Relaxed point defects in ZrSi (Cmcm)

Each is one defect in a periodic cell, named by the atoms that it adds and removes. Nearby atoms may have rearranged, and its site needn't be the most stable one. Unless it was free, the lattice is the bulk crystal's, which may come from another functional.

One interstitial Be atom (BeSi32Zr32), relaxed in r2SCAN with the lattice free:
65
Lattice="7.5462 0 7.589 -7.5462 -9.9304 0 -15.0924 -19.8607 -15.178" pbc="T T T"
Si -18.863 -25.623 -14.239
Zr -16.967 -23.415 -14.218
Si -13.193 -19.14 -12.378
Zr -15.065 -21.333 -12.334
Si -15.098 -25.636 -10.447
Zr -16.978 -23.418 -10.447
Zr -13.219 -23.434 -10.447
Si -13.15 -20.691 -10.447
Zr -11.317 -18.501 -10.447
Si -11.317 -15.714 -10.447
Si -15.092 -24.084 -8.55
Zr -15.065 -21.333 -8.559
Si -13.193 -19.14 -8.515
Si -9.442 -19.14 -8.515
Zr -9.433 -16.375 -8.547
Zr -11.317 -21.312 -8.21
Zr -7.544 -18.434 -6.652
Si -11.317 -15.693 -6.654
Si -7.544 -15.686 -6.652
Zr -9.421 -13.484 -6.675
Zr -13.213 -23.415 -6.629
Si -13.275 -20.641 -6.578
Si -9.359 -20.641 -6.578
Zr -11.317 -18.443 -6.616
Zr -9.43 -16.35 -4.753
Zr -5.655 -16.375 -4.757
Si -7.542 -14.154 -4.754
Si -11.317 -24.092 -4.747
Zr -11.317 -21.32 -4.731
Si -9.415 -19.102 -4.728
Zr -7.569 -11.402 -4.745
Si -5.673 -9.172 -4.728
Si -9.406 -20.663 -2.858
Zr -7.505 -18.461 -2.858
Si -7.536 -15.706 -2.858
Zr -9.416 -13.504 -2.858
Zr -5.657 -13.488 -2.858
Si -5.682 -10.733 -2.858
Zr -3.771 -8.511 -2.858
Si -3.771 -5.75 -2.858
Zr -5.655 -16.375 -0.958
Si -7.542 -14.154 -0.961
Si -3.771 -14.162 -0.968
Zr -7.569 -11.402 -0.97
Zr -3.771 -11.39 -0.984
Si -5.673 -9.172 -0.987
Si -1.869 -9.172 -0.987
Zr -1.884 -6.42 -0.963
Zr -5.667 -13.484 0.913
Si -5.729 -10.711 0.863
Si -1.813 -10.711 0.863
Zr -3.771 -8.513 0.901
Zr 0.002 -8.504 0.937
Si 0.002 -5.756 0.937
Zr -3.771 -11.382 2.495
Si -3.771 -14.125 2.818
Si -1.896 -9.21 2.8
Zr -1.887 -6.445 2.832
Zr 1.888 -6.42 2.836
Si 0 -4.223 2.835
Si -1.939 -10.761 4.731
Zr -0.037 -8.53 4.731
Be 3.775 -1.954 4.731
Zr 1.888 -6.42 6.626
Si 3.775 -4.195 6.644
